Relaxed structures: Hg4STe3

In Hg4STe3, one Hg atom in 16 (next to 4 Te) was replaced by Zn or Ag. All runs used one cell of 32 atoms, in which the atoms and the lattice relaxed.

Hg4STe3 (P-4m2), relaxed in r2SCAN (VASP):
{"group": "P-4m2", "cell": {"a": 4.575, "c": 12.661}, "sites": [["Hg", "2g", 0, 0.5, 0.1328], ["Hg", "2g", 0, 0.5, 0.604], ["S", "1d", 0, 0, 0.5], ["Te", "1a", 0, 0, 0], ["Te", "2f", 0.5, 0.5, 0.2647]]}

Hg4STe3 (P-4m2), relaxed in PBEsol (VASP):
{"group": "P-4m2", "cell": {"a": 4.537, "c": 12.533}, "sites": [["Hg", "2g", 0, 0.5, 0.1327], ["Hg", "2g", 0, 0.5, 0.604], ["S", "1d", 0, 0, 0.5], ["Te", "1a", 0, 0, 0], ["Te", "2f", 0.5, 0.5, 0.2645]]}

Zn substituting for Hg (next to 4 Te) in Hg4STe3 (P-4m2), 1 in 16, relaxed in r2SCAN (VASP):
32
Lattice="0 9.1116 0 -9.1008 0 0 4.5504 -4.5558 12.607" pbc="T T T"
Te 0 0.106 0.123
Te 0 4.45 0.123
Hg -4.55 2.278 1.666
Zn 0 2.278 1.679
Hg -4.55 6.834 1.669
Hg 0 6.834 1.683
Te -6.929 2.278 3.218
Te -2.172 2.278 3.218
Te -6.819 6.834 3.353
Te -2.281 6.834 3.353
Hg -6.874 0.045 4.958
Hg -2.226 0.045 4.958
Hg -6.874 4.511 4.958
Hg -2.226 4.511 4.958
S -4.55 0.028 6.23
S -4.55 4.527 6.23
S 0 0.023 6.342
S 0 4.532 6.342
Hg -4.55 -2.278 7.505
Hg 0 -2.278 7.642
Hg -4.55 2.278 7.571
Hg 0 2.278 7.728
Te -2.312 -2.278 9.251
Te 2.312 -2.278 9.251
Te -2.323 2.278 9.325
Te 2.323 2.278 9.325
Hg -2.322 -0.029 10.967
Hg 2.322 -0.029 10.967
Hg -2.322 4.585 10.967
Hg 2.322 4.585 10.967
Te 0 0.003 12.594
Te 0 4.553 12.594

Zn substituting for Hg (next to 4 Te) in Hg4STe3 (P-4m2), 1 in 16, relaxed in PBEsol (VASP):
32
Lattice="0 9.0352 0 -9.0265 0 0 4.5132 -4.5176 12.4801" pbc="T T T"
Te 0 0.1 0.117
Te 0 4.418 0.117
Hg -4.513 2.259 1.649
Zn 0 2.259 1.654
Hg -4.513 6.776 1.651
Hg 0 6.776 1.667
Te -6.87 2.259 3.184
Te -2.156 2.259 3.184
Te -6.763 6.776 3.317
Te -2.264 6.776 3.317
Hg -6.807 0.044 4.909
Hg -2.22 0.044 4.909
Hg -6.807 4.474 4.909
Hg -2.22 4.474 4.909
S -4.513 0.026 6.178
S -4.513 4.492 6.178
S 0 0.021 6.269
S 0 4.497 6.269
Hg -4.513 -2.259 7.45
Hg -4.513 2.259 7.509
Hg 0 -2.259 7.555
Hg 0 2.259 7.628
Te -2.286 -2.259 9.163
Te 2.286 -2.259 9.163
Te -2.296 2.259 9.231
Te 2.296 2.259 9.231
Hg -2.3 -0.025 10.857
Hg 2.3 -0.025 10.857
Hg -2.3 4.543 10.857
Hg 2.3 4.543 10.857
Te 0 0.003 12.468
Te 0 4.515 12.468

Ag substituting for Hg (next to 4 Te) in Hg4STe3 (P-4m2), 1 in 16, spin-polarized, relaxed in r2SCAN (VASP):
32
Lattice="0 9.0639 0 -9.1145 0 0 4.5572 -4.5319 12.7031" pbc="T T T"
Te -4.557 0.023 0.005
Te 0 0.052 0.034
Te -4.557 4.509 0.005
Te 0 4.48 0.034
Ag 0 2.266 1.662
Hg -4.557 6.798 1.67
Hg 0 6.798 1.661
Hg -4.557 2.266 1.776
Te -6.909 2.266 3.306
Te -2.206 2.266 3.306
Te -6.838 6.798 3.352
Te -2.276 6.798 3.352
Hg -6.798 0.038 5.006
Hg -2.317 0.038 5.006
Hg -6.798 4.494 5.006
Hg -2.317 4.494 5.006
S 0 -0.001 6.316
S 0 4.533 6.316
S -4.557 -0.002 6.373
S -4.557 4.534 6.373
Hg 0 -2.266 7.628
Hg 0 2.266 7.625
Hg -4.557 -2.266 7.724
Hg -4.557 2.266 7.714
Te -2.257 2.266 9.347
Te 2.257 2.266 9.347
Te -2.256 -2.266 9.354
Te 2.256 -2.266 9.354
Hg -2.309 0.009 11.047
Hg 2.309 0.009 11.047
Hg -2.309 4.523 11.047
Hg 2.309 4.523 11.047

Ag substituting for Hg (next to 4 Te) in Hg4STe3 (P-4m2), 1 in 16, spin-polarized, relaxed in PBEsol (VASP):
32
Lattice="0 8.9855 0 -9.0342 0 0 4.5171 -4.4928 12.57" pbc="T T T"
Te -4.517 0.022 0.003
Te 0 0.062 0.044
Te 0 4.431 0.044
Te -4.517 4.471 0.003
Ag 0 2.246 1.65
Hg 0 6.739 1.639
Hg -4.517 2.246 1.749
Hg -4.517 6.739 1.653
Te -6.854 2.246 3.26
Te -2.18 2.246 3.26
Te -6.779 6.739 3.313
Te -2.255 6.739 3.313
Hg -6.749 0.038 4.954
Hg -2.285 0.038 4.954
Hg -6.749 4.455 4.954
Hg -2.285 4.455 4.954
S -4.517 -0.001 6.296
S 0 0 6.255
S -4.517 4.494 6.296
S 0 4.493 6.255
Hg -4.517 -2.246 7.627
Hg 0 -2.246 7.562
Hg -4.517 2.246 7.618
Hg 0 2.246 7.564
Te -2.242 -2.246 9.258
Te 2.242 -2.246 9.258
Te -2.245 2.246 9.253
Te 2.245 2.246 9.253
Hg -2.291 0.007 10.935
Hg 2.291 0.007 10.935
Hg -2.291 4.486 10.935
Hg 2.291 4.486 10.935
